Relaxed structures: I41/a BaMoO4(001) on Fd-3m Si(110)

2 cells of BaMoO4(001) on 3 of Si(110), with [100] along [001]; the film is strained by +3.1% and −2.8% in the plane and +0.0% along its normal. The learned potential PET-MAD placed the film on the substrate, for up to three pairs of terminations. DFT then relaxed up to 6 Å on each side of the interface, with the rest of the substrate held and the rest of the film rigid, and the same atoms of each slab alone.

The interface (12 Ba, 6 H, 12 Mo, 48 O and 72 Si atoms), relaxed in r2SCAN+rVV10:
150
Lattice="0 5.431 0 -11.5209 0 0 0 0 56" pbc="T T F"
H -11.513 2.223 6.984
H -7.673 2.223 6.984
H -3.832 2.223 6.984
H -9.589 4.58 6.984
H -5.749 4.58 6.984
H -1.909 4.58 6.984
Si -9.593 0.02 8.2
Si -5.753 0.02 8.2
Si -1.913 0.02 8.2
Si -11.513 1.355 8.201
Si -7.672 1.355 8.201
Si -3.832 1.355 8.201
Si -11.515 2.723 10.101
Si -7.675 2.723 10.101
Si -3.834 2.723 10.101
Si -9.594 4.077 10.099
Si -5.754 4.077 10.099
Si -1.914 4.077 10.099
Si -9.599 0.004 12.014
Si -5.758 0.004 12.014
Si -1.918 0.004 12.014
Si -11.517 1.359 12.013
Si -7.677 1.359 12.013
Si -3.836 1.359 12.013
Si -7.681 2.716 13.928
Si -3.84 2.716 13.928
Si 0 2.716 13.928
Si -9.601 4.073 13.928
Si -5.76 4.073 13.928
Si -1.92 4.073 13.928
Si -9.601 0 15.848
Si -5.76 0 15.848
Si -1.92 0 15.848
Si -7.681 1.358 15.848
Si -3.84 1.358 15.848
Si 0 1.358 15.848
Si -7.681 2.716 17.768
Si -3.84 2.716 17.768
Si 0 2.716 17.768
Si -9.601 4.073 17.768
Si -5.76 4.073 17.768
Si -1.92 4.073 17.768
Si -9.601 0 19.688
Si -5.76 0 19.688
Si -1.92 0 19.688
Si -7.681 1.358 19.688
Si -3.84 1.358 19.688
Si 0 1.358 19.688
Si -7.681 2.716 21.608
Si -3.84 2.716 21.608
Si 0 2.716 21.608
Si -9.601 4.073 21.608
Si -5.76 4.073 21.608
Si -1.92 4.073 21.608
Si -9.601 0 23.528
Si -5.76 0 23.528
Si -1.92 0 23.528
Si -7.681 1.358 23.528
Si -3.84 1.358 23.528
Si 0 1.358 23.528
Si -5.746 4.05 25.427
Si -1.899 4.054 25.438
Si -11.5 2.7 25.452
Si -7.663 2.692 25.478
Si -3.826 2.7 25.455
Si -9.588 4.063 25.468
Si -1.899 5.416 27.343
Si -9.6 0.003 27.398
Si -7.627 1.277 27.389
Si -3.818 1.325 27.363
Si -11.518 1.378 27.399
Si -5.701 5.345 27.369
Si -7.547 2.751 29.214
Si -9.583 3.962 29.241
Si -1.958 4.046 29.242
Si -5.631 4.088 29.337
Si -3.731 2.489 29.381
Si -0.019 2.598 29.402
O -2.132 5.032 30.594
O -7.653 1.899 30.751
O -9.383 4.847 30.757
Mo -8.485 0.651 31.813
Mo -2.696 1.02 31.814
O -2.627 2.744 32.194
Ba -5.318 3.395 32.293
Ba -0.104 3.741 32.264
O -4.292 0.647 32.484
O -9.716 1.376 32.826
O -1.355 0.501 32.932
O -7.257 5.398 32.863
O -9.668 4.118 34.349
O -7.055 2.769 34.387
O -3.929 4.103 34.436
O -1.165 2.882 34.519
Ba -5.505 0.708 35.294
Ba -11.255 0.772 35.268
Mo -8.369 3.47 35.357
Mo -2.583 3.473 35.394
O -9.093 2.201 36.357
O -3.333 2.201 36.357
O -7.658 4.762 36.357
O -1.897 4.762 36.357
O -6.217 2.205 37.507
O -0.456 2.205 37.507
O -10.539 4.763 37.513
O -4.778 4.763 37.513
Ba -8.378 0.766 38.517
Ba -2.618 0.766 38.517
Mo -11.26 3.483 38.509
Mo -5.5 3.483 38.509
O -9.96 2.819 39.511
O -4.2 2.819 39.511
O -6.804 4.139 39.511
O -1.044 4.139 39.511
O -9.957 0.106 40.668
O -4.197 0.106 40.668
O -6.802 1.425 40.674
O -1.041 1.425 40.674
Mo -11.257 0.766 41.673
Mo -5.497 0.766 41.673
Ba -8.378 3.482 41.667
Ba -2.618 3.482 41.667
O -10.538 2.046 42.671
O -4.778 2.046 42.671
O -6.213 4.916 42.672
O -0.453 4.916 42.672
O -7.659 2.048 43.828
O -1.898 2.048 43.828
O -9.097 4.92 43.822
O -3.337 4.92 43.822
Mo -8.378 0.767 44.823
Mo -2.618 0.767 44.823
Ba -11.258 3.481 44.821
Ba -5.498 3.481 44.821
O -7.072 0.058 45.796
O -1.312 0.058 45.796
O -9.685 1.471 45.798
O -3.925 1.471 45.798
O -7.051 2.703 46.963
O -1.291 2.703 46.963
O -9.696 4.263 46.951
O -3.935 4.263 46.951
Mo -8.376 3.485 47.887
Mo -2.616 3.485 47.887
Ba -11.255 0.766 47.953
Ba -5.494 0.766 47.953
O -9.169 2.279 48.883
O -3.409 2.279 48.883
O -7.591 4.699 48.88
O -1.831 4.699 48.88

The strained slab of I41/a BaMoO4(001) alone (12 Ba, 12 Mo and 48 O atoms), relaxed in r2SCAN+rVV10:
72
Lattice="0 5.431 0 -11.5209 0 0 0 0 30.72" pbc="T T F"
O -7.453 1.703 6.59
O -1.696 1.706 6.59
O -9.016 4.727 6.59
O -3.259 4.73 6.59
Ba -11.105 3.203 7.507
Ba -5.345 3.203 7.507
Mo -8.228 0.495 7.594
Mo -2.468 0.497 7.594
O -9.546 1.278 8.53
O -3.785 1.28 8.533
O -6.899 5.137 8.511
O -1.137 5.139 8.509
O -6.924 2.494 9.649
O -1.163 2.495 9.649
O -9.528 3.918 9.649
O -3.767 3.919 9.649
Ba -11.11 0.487 10.635
Ba -5.349 0.487 10.636
Mo -8.228 3.203 10.627
Mo -2.468 3.203 10.627
O -8.946 1.922 11.626
O -3.186 1.922 11.626
O -7.511 4.483 11.626
O -1.75 4.483 11.626
O -6.07 1.927 12.776
O -0.309 1.927 12.776
O -10.392 4.485 12.782
O -4.631 4.485 12.782
Ba -8.231 0.488 13.785
Ba -2.471 0.488 13.785
Mo -11.113 3.204 13.778
Mo -5.353 3.204 13.778
O -9.813 2.541 14.78
O -4.053 2.541 14.78
O -6.658 3.86 14.779
O -0.897 3.86 14.779
O -6.655 1.147 15.943
O -0.894 1.147 15.943
O -9.81 5.258 15.937
O -4.05 5.258 15.937
Mo -11.11 0.488 16.941
Mo -5.35 0.488 16.941
Ba -8.231 3.204 16.935
Ba -2.471 3.204 16.935
O -10.391 1.768 17.94
O -4.631 1.768 17.94
O -6.066 4.638 17.941
O -0.306 4.638 17.941
O -7.512 1.77 19.096
O -1.751 1.77 19.096
O -8.95 4.642 19.091
O -3.19 4.642 19.091
Mo -8.231 0.488 20.092
Mo -2.471 0.488 20.092
Ba -11.111 3.203 20.09
Ba -5.351 3.203 20.09
O -9.538 1.193 21.067
O -3.778 1.193 21.067
O -6.926 5.211 21.065
O -1.165 5.211 21.065
O -6.904 2.424 22.232
O -1.144 2.424 22.232
O -9.549 3.985 22.22
O -3.788 3.985 22.22
Ba -11.108 0.488 23.222
Ba -5.347 0.488 23.222
Mo -8.229 3.207 23.156
Mo -2.469 3.207 23.156
O -7.444 4.421 24.149
O -1.684 4.421 24.149
O -9.022 2.001 24.152
O -3.262 2.001 24.152
